Relaxed point defects in CaAl4O7 (C2/c)

Each is one defect in a periodic cell, named by the atoms that it adds and removes. Nearby atoms may have rearranged, and its site needn't be the most stable one. Unless it was free, the lattice is the bulk crystal's, which may come from another functional.

Al in place of one O atom (Al33Ca8O55, charge +1), loosely relaxed in r2SCAN:
96
Lattice="-1.5635 8.8753 5.2204 -1.5635 -8.8753 5.2204 11.2919 0 5.2542" pbc="T T T"
Al 1.54 -0.674 1.577
O 3.21 -0.472 2.203
O 0.428 -0.227 2.861
Al 2.621 2.596 2.977
Al 0.431 -4.921 3.588
Al 0.215 3.673 3.748
O 5.174 0.302 3.888
Ca -1.196 -1.533 4.022
Al 3.623 -0.559 3.967
Al 6.727 -0.528 3.998
O -1.117 -4.198 4.231
Al 0.759 0.965 4.163
O -1.166 4.752 4.191
O 3.736 -2.244 4.328
O 3.489 3.659 4.474
O 2.35 0.287 4.873
O 9.778 -0.421 5.019
O 0.964 -4.905 5.393
O -0.289 -8.386 5.501
O -0.278 0.379 5.516
O 0.916 4.003 5.463
O 6.376 -3.925 5.659
O 7.081 -0.566 5.763
Al 2.597 -5.075 6.027
O -0.342 6.693 6.015
O -0.316 -2.328 6.08
O 6.216 2.144 6.115
Al 2.539 3.632 6.075
Al -0.413 -4.058 6.169
Al -0.345 4.985 6.286
Al 8.759 -0.78 6.391
Ca 4.629 -2.644 6.473
O 4.423 -0.29 6.518
Ca 4.59 6.262 6.543
Al 2.842 0.468 6.577
Al 5.964 0.52 6.641
Ca 10.774 1.605 6.631
Al 6.605 -5.195 6.836
O -1.945 -4.789 6.777
Al 0.008 -0.793 6.806
O -1.894 4.23 6.834
O 2.856 2.161 6.946
Al 6.548 3.668 6.878
O 2.638 -6.562 7.089
O 9.175 -2.247 7.222
O 2.827 -3.865 7.294
O 2.889 4.894 7.256
O 8.269 -4.949 7.486
O 1.639 -0.489 7.475
O 8.207 3.95 7.489
O 8.932 0.486 7.594
O 0.224 -4.447 7.999
O 0.193 4.909 8.066
O 5.601 -4.905 8.236
O -1.037 -0.466 8.169
O 5.559 3.997 8.268
O 6.281 0.547 8.406
O -1.058 2.247 8.512
Al 1.763 -3.69 8.669
O 5.391 -2.173 8.683
Al 1.847 5.16 8.667
O 5.423 6.74 8.655
Al 7.955 0.824 8.995
Ca 3.84 2.624 9.061
Ca 4.047 -6.242 9.194
Al 8.597 -4.971 9.243
Al 2.045 -0.563 9.22
Al 5.17 -0.563 9.243
O 3.614 0.219 9.157
Al 8.57 3.926 9.245
Al -0.775 0.785 9.384
Al 5.779 -3.663 9.465
Al 5.792 5.249 9.475
O 1.966 -2.269 9.642
O 8.359 -6.585 9.781
O 8.246 2.329 9.806
O 2.132 3.918 9.917
O 7.442 -3.911 10.105
O 0.872 0.495 10.068
O 7.465 5.031 10.108
O 8.23 -0.402 10.227
O 4.694 -4.048 10.796
O 5.533 -0.565 11.011
O 4.629 2.184 11.271
Al 7.227 -0.784 11.601
O 2.839 -0.192 11.761
Al 1.261 0.569 11.824
Al 4.417 0.568 11.832
Ca 9.273 1.624 11.783
Al 7.822 -3.908 11.856
Al 7.833 5.021 11.861
O 7.635 -2.279 12.374
O 7.445 0.439 12.841
O 4.736 0.595 13.612
Al 6.429 0.795 14.212
Ca 8.472 -1.611 14.455

Al in place of one O atom (Al33Ca8O55, charge +3), loosely relaxed in r2SCAN:
96
Lattice="-1.5635 8.8753 5.2204 -1.5635 -8.8753 5.2204 11.2919 0 5.2542" pbc="T T T"
Al 1.551 -0.768 1.645
O 3.198 -0.587 2.311
O 0.43 -0.324 2.954
Al 2.649 2.36 3.447
O 5.235 0.298 3.599
Al 0.396 -4.932 3.718
Al 0.371 3.963 3.651
Al 6.788 -0.512 3.918
Al 3.717 -0.507 4.135
O -1.166 4.686 4.11
O -1.154 -4.156 4.227
Al 0.745 0.802 4.24
O 3.607 -2.205 4.466
O 2.537 0.855 4.457
O 3.364 3.613 4.582
O 9.792 -0.398 4.941
O 0.877 -4.876 5.519
O 0.858 3.965 5.49
O -0.257 -8.387 5.647
O 7.087 -0.55 5.674
O -0.181 0.513 5.656
O -0.351 -2.206 6.03
O 6.208 2.144 5.991
O -0.379 6.641 6.022
Al 2.456 -5.164 6.205
O 4.364 -0.217 6.199
Al 2.438 3.601 6.224
Al -0.419 -3.921 6.26
Al 8.773 -0.779 6.308
Al -0.37 4.95 6.37
Ca 4.59 -2.814 6.471
Al 5.968 0.53 6.524
Ca 10.762 1.594 6.482
Ca 4.593 6.118 6.596
Al 6.634 -5.22 6.744
Al 6.571 3.654 6.766
O -1.919 4.181 6.795
O -1.907 -4.779 6.851
Al 0.021 -0.752 6.908
O 9.161 -2.263 7.116
O 2.822 2.154 7.09
Al 3.028 0.452 7.16
O 2.321 -6.678 7.309
O 8.277 -4.959 7.402
O 8.218 3.909 7.408
O 2.802 4.842 7.426
O 2.873 -4.036 7.494
O 8.984 0.482 7.511
O 1.65 -0.546 7.62
O 5.638 -4.856 8.125
O 0.158 -4.032 8.082
O 5.556 4.067 8.114
O 0.119 4.902 8.15
O -1.048 -0.449 8.256
O 6.306 0.545 8.281
O 5.423 -2.157 8.574
O -1.105 2.247 8.634
O 5.455 6.755 8.599
Al 1.753 -3.676 8.777
Al 1.733 5.183 8.817
O 3.655 0.2 8.899
Al 7.995 0.793 8.909
Ca 4.062 -6.108 9.119
Ca 3.808 2.872 9.116
Al 8.592 -4.958 9.161
Ca 10.016 -1.67 9.217
Al 5.248 -0.563 9.17
Al 8.574 3.894 9.166
Al 5.817 -3.637 9.383
Al 5.825 5.253 9.384
Al 2.091 -0.566 9.488
Al -0.772 0.781 9.494
O 8.371 -6.577 9.692
O 8.409 2.274 9.717
O 2.041 -2.3 9.776
O 7.47 4.985 10.028
O 7.458 -3.909 10.062
O 8.23 -0.453 10.124
O 2.01 3.949 10.106
O 0.86 0.525 10.208
O 4.695 -4.088 10.662
O 4.78 4.853 10.717
O 5.557 -0.564 10.918
O 4.617 2.161 11.194
Al 7.257 -0.797 11.53
O 2.861 -0.224 11.486
Al 4.441 0.544 11.749
Al 7.835 -3.916 11.817
Al 7.843 5.004 11.779
Ca 9.255 1.692 11.86
Al 1.276 0.463 12.01
O 7.634 -2.289 12.332
O 7.456 0.448 12.746
O 4.762 0.594 13.508
Al 6.449 0.802 14.116
Ca 8.464 -1.652 14.439

Al in place of one O atom (Al33Ca8O55, charge +5), loosely relaxed in r2SCAN:
96
Lattice="-1.5635 8.8753 5.2204 -1.5635 -8.8753 5.2204 11.2919 0 5.2542" pbc="T T T"
Al 1.572 -0.502 1.525
O 3.158 -0.36 2.261
O 0.422 -0.272 2.82
O 0.492 2.325 3.316
O 5.208 0.27 3.789
Al 0.431 3.982 3.752
Al 3.651 -0.504 4.038
Al 6.755 -0.526 4.002
O -1.09 -4.563 4.146
Al 0.834 0.829 4.171
O 3.675 -2.18 4.442
O 3.527 3.872 4.745
Al -0.602 -6.275 4.942
O 2.411 0.472 4.856
O 9.797 -0.328 5.228
O -0.228 -8.005 5.483
O -0.282 0.43 5.467
O 0.796 4.139 5.49
O 6.416 -3.887 5.681
O 0.689 -5.28 5.769
O 7.051 -0.589 5.783
O -0.265 6.907 5.821
O -0.095 -2.263 5.878
Al 2.517 -5.349 6.112
O 6.092 2.099 6.051
Al 2.489 3.711 6.158
Al 8.66 -0.941 6.437
O 4.377 -0.284 6.447
Al -0.167 5.295 6.392
Ca 4.579 -2.631 6.518
Al 0.555 -3.68 6.558
Al 5.918 0.5 6.645
Al 2.847 0.559 6.631
Ca 4.588 6.22 6.577
Al 0.071 -0.742 6.736
O -1.772 4.367 6.662
Al 6.551 -5.187 6.838
Al 6.394 3.599 6.828
Ca 10.407 1.395 6.992
O 2.7 2.234 7.033
O 2.974 -6.671 7.073
O 2.316 -3.837 7.147
O 9.158 -2.414 7.206
O 8.109 3.681 7.348
O 2.721 4.998 7.334
O 8.294 -5.086 7.437
O 1.629 -0.438 7.487
O 8.86 0.148 7.805
O -1.063 -0.402 8.058
O 0.018 -3.802 8.23
O 0.105 5.139 8.156
O 5.641 -4.887 8.304
O 5.481 3.985 8.254
O 6.254 0.564 8.413
Al -1.234 4.067 8.354
O 10.099 4.593 8.497
O 5.413 -2.143 8.718
O -1.145 2.307 8.656
O 5.517 6.753 8.666
Al 1.797 5.245 8.794
Al 1.714 -3.675 8.889
O 3.619 0.31 9.052
Al 7.866 0.73 9.097
Ca 3.732 2.664 9.118
Al 8.543 3.794 9.066
Ca 3.816 -6.242 9.177
Al 8.497 -4.956 9.183
Ca 10.005 -1.513 9.249
Al 2.121 -0.544 9.236
Al 5.127 -0.527 9.264
Al -0.597 0.699 9.311
Al 5.786 5.232 9.444
Al 5.773 -3.633 9.52
O 2.152 -2.214 9.654
O 8.479 2.233 9.742
O 8.804 -6.571 9.942
O 1.916 3.932 9.962
O 7.535 4.927 9.986
O 0.9 0.417 10.129
O 7.516 -3.944 10.229
O 8.223 -0.368 10.42
O 4.744 -3.989 10.867
O 5.512 -0.44 11.011
O 4.582 2.213 11.276
Al 7.094 -0.722 11.691
O 2.917 -0.288 11.731
Al 7.803 4.913 11.737
Ca 9.233 1.439 11.758
Al 1.384 0.509 11.945
Al 4.396 0.623 11.895
Al 7.543 -3.852 12.03
O 7.313 -2.242 12.454
O 7.48 0.405 13.011
O 4.801 0.651 13.689
Ca 8.384 -1.556 14.326
Al 6.453 0.804 14.353

Al in place of one O atom (Al33Ca8O55, charge -1), loosely relaxed in r2SCAN:
96
Lattice="-1.5635 8.8753 5.2204 -1.5635 -8.8753 5.2204 11.2919 0 5.2542" pbc="T T T"
Ca -0.346 1.818 1.324
Al 1.633 -0.706 1.593
O 3.338 -0.549 2.188
O 0.635 -0.43 3.006
Al 2.14 2.484 3.112
Al 0.356 -4.882 3.834
Al 0.313 4.012 3.807
Ca -1.128 -1.634 3.93
Al 6.852 -0.542 3.95
O 5.268 0.224 3.941
Al 3.742 -0.664 3.958
O 3.86 -2.349 4.293
Al 1.112 0.641 4.378
O 3.16 3.744 4.584
O 2.547 -0.146 5.141
O 0.765 -4.751 5.528
O -0.215 -8.359 5.574
O 6.159 -3.997 5.632
O -0.105 0.456 5.637
O 0.662 3.983 5.597
O 7.28 -0.461 5.677
O -0.317 -2.245 5.982
O -0.309 6.689 5.974
O 6.129 2.162 6.062
Al 2.3 3.48 6.14
Al 2.353 -5.259 6.291
Al 8.955 -0.728 6.261
Ca 4.43 -2.802 6.546
Ca -1.888 1.678 6.503
Al -0.444 5.047 6.459
Al -0.405 -3.888 6.562
Al 6.095 0.517 6.556
Ca 4.398 6.093 6.69
O 4.62 -0.396 6.754
Al 2.982 0.294 6.838
O 3.23 -6.669 6.944
Al 6.452 -5.22 6.867
Al 0.076 -0.799 6.866
Al 6.427 3.671 6.878
O 2.752 2.02 6.966
O 9.251 -2.205 7.099
O 2.643 4.69 7.382
O 2.602 -3.923 7.455
O 9.186 0.527 7.481
O 8.049 3.999 7.525
O 8.06 -4.899 7.556
O 1.688 -0.665 7.638
O 5.392 -4.921 8.231
O -1.037 -0.357 8.151
O 5.368 3.991 8.237
O -0.028 5.011 8.188
O -0.172 -3.489 8.334
O 6.502 0.518 8.299
O -1.053 2.334 8.603
O 5.312 -2.213 8.661
O 5.408 6.692 8.678
Al 1.559 -3.609 8.826
Al 1.666 5.096 8.789
O 10.069 -4.12 8.856
Al 8.162 0.808 8.877
O 10.029 4.823 8.901
Al 5.22 -0.525 9
O 3.636 0.293 9.027
Ca -2.713 -1.649 9.082
Ca 3.719 -6.188 9.161
Ca 3.597 2.715 9.152
Al 8.53 3.981 9.339
Al 8.534 -4.896 9.365
Al 2.143 -0.598 9.411
Al -0.74 0.825 9.415
Al 5.613 -3.7 9.483
Al 5.666 5.182 9.512
O 8.419 -6.598 9.728
O 8.504 2.29 9.689
O 2.03 -2.283 9.833
O 1.789 3.894 10.05
O 8.348 8.42 10.049
O 7.238 -3.934 10.15
O 8.399 -0.414 10.119
O 0.884 0.486 10.078
O 7.28 4.919 10.185
O 4.499 -4.053 10.806
O 5.632 -0.468 10.791
O 4.628 2.172 11.212
Al 7.289 -0.701 11.442
O 9.282 -4.615 11.464
O 9.315 4.205 11.539
O 2.904 -0.329 11.569
Al 4.46 0.525 11.692
Al 1.38 0.549 11.815
Al 7.731 -3.864 11.937
Al 7.771 4.963 12.003
O 7.59 -2.177 12.292
O 7.512 0.559 12.659
O 4.841 0.494 13.46
Al 6.524 0.813 14.074

Al in place of one O atom (Al33Ca8O55, charge -3), loosely relaxed in r2SCAN:
96
Lattice="-1.5635 8.8753 5.2204 -1.5635 -8.8753 5.2204 11.2919 0 5.2542" pbc="T T T"
Al 1.592 -0.717 1.605
O 3.333 -0.593 2.17
Al 2.008 2.391 2.816
O 0.596 -0.726 3.048
Al 0.386 -4.869 3.883
Al 3.711 -0.66 3.929
Al 6.805 -0.548 3.869
Al 0.516 3.997 3.869
O 5.227 0.224 4.09
Al 0.984 0.649 4.164
O 3.757 -2.305 4.419
O 3.404 -4.957 4.946
O 2.491 0.002 4.987
O 3.66 4.233 5.127
O 0.843 -4.637 5.545
O -0.148 0.43 5.528
O 6.217 -4.011 5.621
O 7.234 -0.482 5.641
O 0.799 4.011 5.677
O -0.372 -2.284 6.02
O 6.158 2.201 6.019
O -0.279 6.641 5.992
Al 8.903 -0.762 6.233
Al 2.459 3.587 6.211
Al 2.359 -5.276 6.372
Al 6.039 0.538 6.477
Ca -1.875 1.661 6.505
Ca 10.877 1.776 6.482
Al -0.391 5.01 6.478
Ca 4.444 -2.841 6.576
Al 2.922 0.402 6.629
Ca 4.409 6.043 6.57
Al -0.393 -3.95 6.655
Al 0.063 -0.795 6.785
O 4.525 -0.316 6.832
Al 6.479 -5.228 6.878
Al 6.519 3.681 6.873
O 3.27 -6.703 6.953
O 2.815 2.076 7.009
O 9.201 -2.239 7.075
O 8.107 -4.926 7.522
O 1.694 -0.529 7.514
O 9.153 0.485 7.46
O 8.175 3.955 7.505
O 2.688 -3.964 7.555
O 2.707 4.691 7.593
O -1.009 -0.305 8.074
O 5.412 -4.886 8.23
O 6.477 0.537 8.248
O 0.009 4.965 8.212
O 5.481 3.94 8.256
O -0.107 -3.387 8.408
O 5.345 -2.174 8.622
O -1.082 2.339 8.66
O 5.385 6.661 8.667
O 10.11 -4.13 8.809
Al 1.617 -3.657 8.932
Al 8.134 0.789 8.855
Al 1.656 5.105 8.905
Al 5.19 -0.487 8.982
O 10.17 4.766 8.986
Ca -2.631 -1.669 9.113
Ca 3.559 -6.113 9.168
Ca 10.091 -1.722 9.205
Ca 3.633 2.779 9.176
Al 8.586 -4.907 9.342
Al 2.106 -0.519 9.253
O 3.644 0.342 9.293
Al 8.643 3.953 9.331
Al -0.767 0.805 9.412
Al 5.67 -3.651 9.46
Al 5.729 5.171 9.495
O 8.385 -6.61 9.654
O 2.082 -2.151 9.721
O 8.5 2.26 9.687
O 8.305 8.379 10.024
O 7.32 -3.863 10.055
O 8.354 -0.442 10.092
O 0.875 0.485 10.067
O 7.365 4.912 10.145
O -1.894 0.311 10.639
O 5.64 -0.485 10.788
O 4.735 -3.923 10.904
O 4.651 2.171 11.227
O 9.29 -4.609 11.351
Al 7.28 -0.725 11.444
O 9.366 4.156 11.544
Al 4.415 0.508 11.637
Al 7.757 -3.86 11.845
O 2.888 -0.359 11.837
Al 1.363 0.529 11.808
Al 7.818 4.937 11.976
O 7.623 -2.198 12.298
O 7.533 0.534 12.651
O 4.844 0.478 13.43
Al 6.505 0.772 14.043

Al in place of one O atom (Al33Ca8O55, charge +2, atomic moments summing to 0.4 μB), loosely relaxed in r2SCAN:
96
Lattice="-1.5635 8.8753 5.2204 -1.5635 -8.8753 5.2204 11.2919 0 5.2542" pbc="T T T"
Al 1.553 -0.735 1.645
O 3.21 -0.539 2.291
O 0.434 -0.248 2.932
Al 2.676 2.323 3.331
O 5.248 0.282 3.624
Al 0.386 -4.932 3.741
Al 0.338 3.828 3.705
Al 6.801 -0.523 3.916
Al 3.687 -0.474 4.123
O -1.166 4.698 4.14
O -1.167 -4.153 4.182
Al 0.645 0.962 4.209
O 3.587 -2.179 4.442
O 2.506 0.88 4.457
O 3.358 3.607 4.563
O 9.808 -0.449 4.913
O 0.857 -4.883 5.545
O 0.851 3.94 5.542
O -0.262 -8.419 5.591
O 7.107 -0.557 5.67
O -0.182 0.473 5.654
O -0.323 -2.232 6.013
O 6.217 2.14 6.011
O -0.364 6.646 6.061
Al 2.455 -5.161 6.206
O 4.376 -0.221 6.202
Al 2.447 3.585 6.208
Al -0.418 -3.927 6.347
Al 8.8 -0.773 6.301
Al -0.382 4.946 6.37
Ca 4.538 -2.809 6.465
Al 5.984 0.517 6.519
Ca 10.829 1.636 6.544
Ca 4.58 6.113 6.594
Al 6.608 -5.214 6.753
O -1.934 -4.787 6.802
Al 6.569 3.652 6.789
O -1.932 4.169 6.782
Al 0.041 -0.776 6.886
O 9.176 -2.253 7.127
Al 3.033 0.455 7.14
O 2.845 2.157 7.103
O 2.516 -6.678 7.276
O 8.243 -4.945 7.42
O 8.206 3.93 7.436
O 2.794 4.839 7.421
O 2.784 -3.988 7.477
O 8.981 0.507 7.486
O 1.671 -0.563 7.601
O 5.59 -4.857 8.123
O 5.54 4.053 8.131
O 0.028 -3.929 8.171
O -1.019 -0.458 8.237
O 0.097 4.91 8.164
O 6.317 0.52 8.273
O 5.397 -2.169 8.578
O -1.073 2.251 8.628
O 5.453 6.741 8.598
Al 1.67 -3.68 8.786
Al 1.717 5.201 8.802
O 3.658 0.195 8.892
Al 8.006 0.792 8.899
Ca 4.042 -6.122 9.141
Ca 3.787 2.875 9.127
Al 8.587 -4.968 9.178
Ca 10.086 -1.652 9.213
Al 5.25 -0.568 9.166
Al 8.581 3.891 9.195
Al 5.792 -3.648 9.387
Al 5.817 5.244 9.397
Al 2.097 -0.587 9.455
Al -0.753 0.773 9.472
O 8.389 -6.595 9.705
O 8.321 2.277 9.738
O 2.029 -2.307 9.781
O 7.455 4.98 10.049
O 7.427 -3.932 10.065
O 8.257 -0.463 10.105
O 2.003 3.986 10.105
O 0.885 0.513 10.185
O 4.686 -4.092 10.683
O 4.756 4.862 10.726
O 5.586 -0.552 10.909
O 4.607 2.163 11.201
Al 7.289 -0.788 11.52
O 2.896 -0.249 11.493
Al 7.825 -3.917 11.818
Al 4.464 0.541 11.754
Ca 9.298 1.695 11.833
Al 7.832 5.003 11.802
Al 1.325 0.467 11.983
O 7.651 -2.281 12.324
O 7.483 0.463 12.73
O 4.792 0.574 13.51
Al 6.488 0.783 14.122
Ca 8.524 -1.684 14.446

Al in place of one O atom (Al33Ca8O55, charge +4, atomic moments summing to 0.4 μB), loosely relaxed in r2SCAN:
96
Lattice="-1.5635 8.8753 5.2204 -1.5635 -8.8753 5.2204 11.2919 0 5.2542" pbc="T T T"
Al 1.535 -0.748 1.625
O 3.16 -0.518 2.31
O 0.393 -0.31 2.931
Al 2.824 2.581 3.389
Al 0.428 -4.965 3.577
O 5.206 0.324 3.604
Al 0.307 4.004 3.607
Al 6.735 -0.523 3.943
Al 3.664 -0.418 4.127
O -1.173 4.719 4.183
O -1.125 -4.226 4.261
Al 0.709 0.751 4.255
O 2.459 1.072 4.296
O 3.556 -2.128 4.435
O 3.57 3.639 4.669
O 9.699 -0.368 5.003
O 0.953 -4.932 5.394
O 0.918 3.953 5.392
O -0.316 -8.367 5.632
O -0.209 0.365 5.641
O 6.995 -0.595 5.714
O 6.273 2.139 6.009
O -0.364 6.656 5.998
Al 2.522 -5.123 6.137
Al -0.421 -4.074 6.067
O -0.327 -2.355 6.169
O 4.277 -0.126 6.16
Al 2.495 3.623 6.216
Al -0.347 4.951 6.292
Ca 4.623 -2.764 6.415
Al 8.683 -0.818 6.36
Al 5.915 0.551 6.544
Ca 10.645 1.504 6.485
Ca 4.638 6.126 6.569
Al 6.663 -5.214 6.736
Al 6.615 3.662 6.768
O -1.885 4.195 6.833
O -1.866 -4.749 6.946
Al 0.003 -0.838 6.957
O 2.786 2.176 7.115
O 9.145 -2.283 7.173
Al 2.986 0.478 7.22
O 2.422 -6.624 7.263
O 8.321 -4.994 7.39
O 2.904 -3.976 7.428
O 8.273 3.897 7.413
O 2.845 4.89 7.392
O 1.618 -0.539 7.645
O 8.913 0.435 7.565
O 5.712 -4.832 8.139
O 0.387 -4.685 8.079
O 5.61 4.072 8.123
O 0.18 4.876 8.064
O -1.085 -0.496 8.277
O 6.245 0.572 8.308
O 5.418 -2.136 8.566
O -1.122 2.203 8.563
O 5.457 6.767 8.594
Al 1.873 -3.73 8.791
Al 1.762 5.244 8.769
O 3.621 0.194 8.922
Al 7.933 0.808 8.946
Ca 4.234 -6.181 9.11
Ca 3.842 2.901 9.115
Al 8.584 -4.972 9.15
Al 5.214 -0.561 9.198
Al 8.567 3.908 9.178
Ca 9.967 -1.653 9.285
Al 5.859 -3.602 9.381
Al 5.85 5.272 9.382
Al 2.051 -0.573 9.505
Al -0.804 0.772 9.483
O 8.303 -6.562 9.729
O 8.394 2.29 9.731
O 1.973 -2.317 9.756
O 7.498 5.027 10.038
O 7.522 -3.859 10.062
O 2.089 4.037 10.069
O 8.186 -0.414 10.188
O 0.822 0.526 10.208
O 4.77 -4.066 10.676
O 4.819 4.866 10.72
O 5.509 -0.577 10.951
O 4.599 2.165 11.213
O 2.828 -0.233 11.48
Al 7.199 -0.802 11.576
Al 7.852 -3.893 11.826
Al 4.399 0.55 11.768
Ca 9.204 1.614 11.849
Al 7.865 5.005 11.789
Al 1.262 0.49 11.997
O 7.623 -2.285 12.367
O 7.397 0.424 12.812
O 4.686 0.627 13.542
Al 6.37 0.816 14.154
Ca 8.378 -1.593 14.474

Al in place of one O atom (Al33Ca8O55, charge -2, atomic moments summing to 0.3 μB), loosely relaxed in r2SCAN:
96
Lattice="-1.5635 8.8753 5.2204 -1.5635 -8.8753 5.2204 11.2919 0 5.2542" pbc="T T T"
Al 1.61 -0.757 1.598
O 3.331 -0.572 2.18
Al 1.946 2.375 2.788
O 0.612 -0.723 3.038
Al 0.451 4.025 3.85
Al 0.387 -4.889 3.865
Al 3.716 -0.639 3.939
Al 6.808 -0.541 3.872
O 5.233 0.24 4.075
Al 0.972 0.616 4.186
O 3.727 -2.283 4.432
O 3.415 -4.95 4.926
O 2.513 0.072 4.99
O 3.546 4.131 5.009
O 0.836 -4.69 5.54
O 6.208 -4.011 5.611
O 7.237 -0.489 5.643
O -0.144 0.424 5.55
O 0.79 3.98 5.645
O -0.336 -2.286 6.013
O 6.154 2.187 6.022
O -0.259 6.625 5.963
Al 8.903 -0.765 6.24
Al 2.439 3.617 6.249
Al 2.378 -5.268 6.346
Al 6.049 0.528 6.489
Ca -1.885 1.663 6.501
Ca 10.839 1.763 6.486
Al -0.39 4.996 6.466
Al -0.376 -3.942 6.635
Ca 4.453 -2.827 6.578
Ca 4.438 6.056 6.586
Al 2.931 0.417 6.653
Al 0.067 -0.801 6.804
O 4.528 -0.315 6.826
Al 6.483 -5.223 6.87
Al 6.51 3.67 6.866
O 3.233 -6.703 6.958
O 2.795 2.098 7.017
O 9.212 -2.242 7.076
O 8.107 -4.925 7.52
O 2.667 -3.97 7.543
O 1.705 -0.537 7.521
O 9.155 0.48 7.47
O 8.161 3.955 7.494
O 2.707 4.756 7.567
O -1.002 -0.343 8.109
O 5.415 -4.882 8.22
O 5.465 3.956 8.239
O 0.014 4.954 8.2
O 6.481 0.533 8.256
O -0.091 -3.427 8.403
O 5.34 -2.175 8.632
O -1.072 2.319 8.647
O 5.383 6.669 8.664
O 10.112 -4.138 8.823
Al 1.631 -3.601 8.918
Al 8.135 0.786 8.863
Al 1.656 5.127 8.9
Al 5.199 -0.489 8.994
O 10.133 4.792 8.972
Ca -2.67 -1.66 9.104
Ca 3.622 -6.111 9.165
Ca 10.089 -1.731 9.202
Ca 3.648 2.772 9.19
Al 8.58 -4.907 9.332
Al 2.119 -0.513 9.26
O 3.653 0.346 9.281
Al 8.616 3.953 9.317
Al -0.753 0.796 9.42
Al 5.673 -3.656 9.459
Al 5.722 5.178 9.489
O 8.393 -6.604 9.665
O 2.1 -2.146 9.75
O 8.502 2.264 9.682
O 7.319 -3.874 10.069
O 8.367 -0.439 10.103
O 0.89 0.484 10.074
O 7.355 4.915 10.142
O 8.328 8.406 10.051
O -1.847 0.365 10.708
O 5.646 -0.486 10.797
O 4.684 -3.968 10.864
O 4.647 2.171 11.233
O 9.304 -4.612 11.388
Al 7.287 -0.725 11.449
O 9.364 4.154 11.546
Al 4.435 0.509 11.654
O 2.906 -0.357 11.843
Al 1.382 0.52 11.812
Al 7.763 -3.863 11.857
Al 7.816 4.936 11.967
O 7.621 -2.2 12.298
O 7.543 0.526 12.666
O 4.853 0.485 13.444
Al 6.512 0.781 14.053

Al in place of one Ca atom (Al33Ca7O56, charge +1), loosely relaxed in r2SCAN:
96
Lattice="-1.5635 8.8753 5.2204 -1.5635 -8.8753 5.2204 11.2919 0 5.2542" pbc="T T T"
Al -0.387 1.814 1.297
Al 1.538 -0.724 1.65
O 3.206 -0.418 2.236
O 0.548 -0.651 3.079
O 0.323 2.083 3.16
O 5.257 0.296 3.8
Al 0.322 3.765 3.785
Al 0.436 -4.967 3.897
Al 6.835 -0.492 3.883
O -1.146 -4.213 4.039
Ca -1.185 -1.843 4.012
Al 3.68 -0.486 4.001
Al 0.762 0.669 4.205
O 3.587 -2.154 4.44
O 2.441 0.519 4.829
O 3.455 3.954 4.853
O 0.859 -4.937 5.631
O 7.276 -0.408 5.63
O -0.24 0.43 5.626
O 0.706 3.862 5.554
O 6.31 -3.936 5.651
O -0.45 -8.143 5.818
O 6.11 2.207 6.001
O -0.248 6.676 5.953
Al 2.521 -5.176 6.248
O -0.393 -2.319 6.161
Al 8.961 -0.722 6.205
Al 2.407 3.659 6.214
O 4.465 -0.251 6.428
O -1.938 -5.065 6.506
Al -0.409 -4.028 6.464
Ca 4.505 -2.71 6.543
Al 6.029 0.557 6.472
Ca -1.952 1.769 6.524
Al -0.369 5.013 6.466
Ca 4.442 6.154 6.514
Al 2.878 0.526 6.61
Al 6.539 -5.214 6.838
Al 6.436 3.704 6.808
Al -0.005 -0.776 6.915
O 2.847 -6.665 7.057
O 9.183 -2.199 7.113
O 2.744 2.189 7.069
O 9.378 0.734 7.249
O 8.087 3.927 7.445
O 2.62 4.946 7.395
O 8.234 -5.013 7.5
O 2.726 -3.947 7.49
O 1.669 -0.471 7.477
O 5.509 -4.92 8.213
O -0.006 -4.111 8.213
O 6.538 0.488 8.194
O 5.408 4.014 8.193
O 0.008 4.94 8.224
O -1.031 -0.449 8.321
O 5.485 -2.177 8.621
O -1.123 2.257 8.649
O 5.364 6.732 8.622
Al 8.237 0.809 8.741
Al 1.642 -3.688 8.844
Al 1.683 5.236 8.838
O 10.096 4.669 8.946
O 3.712 0.248 9.05
Ca 3.697 -6.095 9.134
Al 5.314 -0.521 9.088
Ca 3.689 2.706 9.135
Al 8.52 3.913 9.191
Al 8.624 -5.104 9.274
Al 2.102 -0.506 9.255
Al 5.765 -3.689 9.444
Al 5.693 5.234 9.432
Al -0.846 0.805 9.559
O 8.516 2.257 9.649
O 1.931 -2.183 9.662
O 8.616 -6.787 9.909
O 8.397 -0.457 9.968
O 8.365 8.227 9.985
O 7.408 -4.107 10.095
O 0.834 0.481 10.122
O 1.961 4.002 10.066
O 7.36 4.946 10.052
O 4.668 -3.945 10.786
O 5.706 -0.473 10.841
O 4.641 2.184 11.21
Al 7.392 -0.776 11.388
O 2.927 -0.259 11.637
Al 4.508 0.535 11.705
O 9.335 4.253 11.717
Al 7.749 5.014 11.813
Al 7.816 -4.033 11.865
Al 1.364 0.536 11.873
O 7.773 -2.314 12.14
O 7.604 0.441 12.668
O 4.917 0.522 13.469
Al 6.606 0.68 14.088
Ca 8.559 -1.831 14.286
